Relaxed crystal structures

Mg2Ge (Fm-3m), relaxed in B3LYP:
{"group": "Fm-3m", "cell": {"a": 6.406}, "sites": [["Mg", "8c", 0.25, 0.25, 0.25], ["Ge", "4a", 0, 0, 0]]}

Mg31TlGe16 (I-43m), relaxed in B3LYP:
{"group": "I-43m", "cell": {"a": 12.885}, "sites": [["Mg", "6b", 0, 0.5, 0.5], ["Mg", "8c", 0.2453, 0.2453, 0.2453], ["Mg", "12d", 0.25, 0.5, 0], ["Mg", "12e", 0.2504, 0, 0], ["Mg", "24g", 0.249, 0.249, 0.4977], ["Tl", "2a", 0, 0, 0], ["Ge", "8c", 0.3686, 0.3686, 0.3686], ["Ge", "24g", 0.1242, 0.1242, 0.3745]]}

Mg31TlGe16 (I-43m), relaxed in r2SCAN:
{"group": "I-43m", "cell": {"a": 12.774}, "sites": [["Mg", "6b", 0, 0.5, 0.5], ["Mg", "8c", 0.2458, 0.2458, 0.2458], ["Mg", "12d", 0.25, 0.5, 0], ["Mg", "12e", 0.2499, 0, 0], ["Mg", "24g", 0.249, 0.249, 0.4981], ["Tl", "2a", 0, 0, 0], ["Ge", "8c", 0.3697, 0.3697, 0.3697], ["Ge", "24g", 0.1243, 0.1243, 0.3745]]}

NaMg31Ge16 (I-43m), relaxed in B3LYP:
{"group": "I-43m", "cell": {"a": 12.858}, "sites": [["Na", "2a", 0, 0, 0], ["Mg", "6b", 0, 0.5, 0.5], ["Mg", "8c", 0.2484, 0.2484, 0.2484], ["Mg", "12d", 0.25, 0.5, 0], ["Mg", "12e", 0.2478, 0, 0], ["Mg", "24g", 0.2498, 0.2498, 0.498], ["Ge", "8c", 0.3706, 0.3706, 0.3706], ["Ge", "24g", 0.1241, 0.1241, 0.3747]]}

NaMg31Ge16 (I-43m), relaxed in r2SCAN:
{"group": "I-43m", "cell": {"a": 12.764}, "sites": [["Na", "2a", 0, 0, 0], ["Mg", "6b", 0, 0.5, 0.5], ["Mg", "8c", 0.2483, 0.2483, 0.2483], ["Mg", "12d", 0.25, 0.5, 0], ["Mg", "12e", 0.2477, 0, 0], ["Mg", "24g", 0.2498, 0.2498, 0.4979], ["Ge", "8c", 0.3707, 0.3707, 0.3707], ["Ge", "24g", 0.1241, 0.1241, 0.3746]]}

SrMg31Ge16 (I-43m), relaxed in B3LYP:
{"group": "I-43m", "cell": {"a": 12.925}, "sites": [["Sr", "2a", 0, 0, 0], ["Mg", "6b", 0, 0.5, 0.5], ["Mg", "8c", 0.2476, 0.2476, 0.2476], ["Mg", "12d", 0.25, 0.5, 0], ["Mg", "12e", 0.2586, 0, 0], ["Mg", "24g", 0.249, 0.249, 0.4993], ["Ge", "8c", 0.3679, 0.3679, 0.3679], ["Ge", "24g", 0.1246, 0.1246, 0.3758]]}

Sr2Ge (Fm-3m), no spin, relaxed in B3LYP:
{"group": "Fm-3m", "cell": {"a": 7.722}, "sites": [["Sr", "8c", 0.25, 0.25, 0.25], ["Ge", "4a", 0, 0, 0]]}

CaMg31Ge16 (I-43m), relaxed in B3LYP:
{"group": "I-43m", "cell": {"a": 12.88}, "sites": [["Ca", "2a", 0, 0, 0], ["Mg", "6b", 0, 0.5, 0.5], ["Mg", "8c", 0.2491, 0.2491, 0.2491], ["Mg", "12d", 0.25, 0.5, 0], ["Mg", "12e", 0.2551, 0, 0], ["Mg", "24g", 0.2494, 0.2494, 0.4999], ["Ge", "8c", 0.3711, 0.3711, 0.3711], ["Ge", "24g", 0.1248, 0.1248, 0.3756]]}

Mg31InGe16 (I-43m), relaxed in B3LYP:
{"group": "I-43m", "cell": {"a": 12.853}, "sites": [["Mg", "6b", 0, 0.5, 0.5], ["Mg", "8c", 0.247, 0.247, 0.247], ["Mg", "12d", 0.25, 0.5, 0], ["Mg", "12e", 0.2517, 0, 0], ["Mg", "24g", 0.2494, 0.2494, 0.4993], ["In", "2a", 0, 0, 0], ["Ge", "8c", 0.3728, 0.3728, 0.3728], ["Ge", "24g", 0.1248, 0.1248, 0.3748]]}

Mg31GaGe16 (I-43m), relaxed in B3LYP:
{"group": "I-43m", "cell": {"a": 12.835}, "sites": [["Mg", "6b", 0, 0.5, 0.5], ["Mg", "8c", 0.248, 0.248, 0.248], ["Mg", "12d", 0.25, 0.5, 0], ["Mg", "12e", 0.2484, 0, 0], ["Mg", "24g", 0.2498, 0.2498, 0.4992], ["Ga", "2a", 0, 0, 0], ["Ge", "8c", 0.3746, 0.3746, 0.3746], ["Ge", "24g", 0.1248, 0.1248, 0.3747]]}

Mg31PdGe16 (I-43m), relaxed in B3LYP:
{"group": "I-43m", "cell": {"a": 12.801}, "sites": [["Mg", "6b", 0, 0.5, 0.5], ["Mg", "8c", 0.2474, 0.2474, 0.2474], ["Mg", "12d", 0.25, 0.5, 0], ["Mg", "12e", 0.2356, 0, 0], ["Mg", "24g", 0.2496, 0.2496, 0.4972], ["Pd", "2a", 0, 0, 0], ["Ge", "8c", 0.3725, 0.3725, 0.3725], ["Ge", "24g", 0.1233, 0.1233, 0.3733]]}
